Relaxed crystal structures

ScCuPb (F-43m), relaxed in r2SCAN:
{"group": "F-43m", "cell": {"a": 6.291}, "sites": [["Sc", "4a", 0, 0, 0], ["Cu", "4c", 0.25, 0.25, 0.25], ["Pb", "4b", 0.5, 0.5, 0.5]]}

ScAgSn (Pnma), relaxed in r2SCAN:
{"group": "Pnma", "cell": {"a": 7.192, "b": 4.337, "c": 8.24}, "sites": [["Sc", "4c", 0.0313, 0.25, 0.6919], ["Ag", "4c", 0.1315, 0.25, 0.0569], ["Sn", "4c", 0.238, 0.25, 0.3781]]}

ScAgSn (F-43m), relaxed in r2SCAN:
{"group": "F-43m", "cell": {"a": 6.621}, "sites": [["Sc", "4a", 0, 0, 0], ["Sn", "4c", 0.25, 0.25, 0.25], ["Ag", "4b", 0.5, 0.5, 0.5]]}
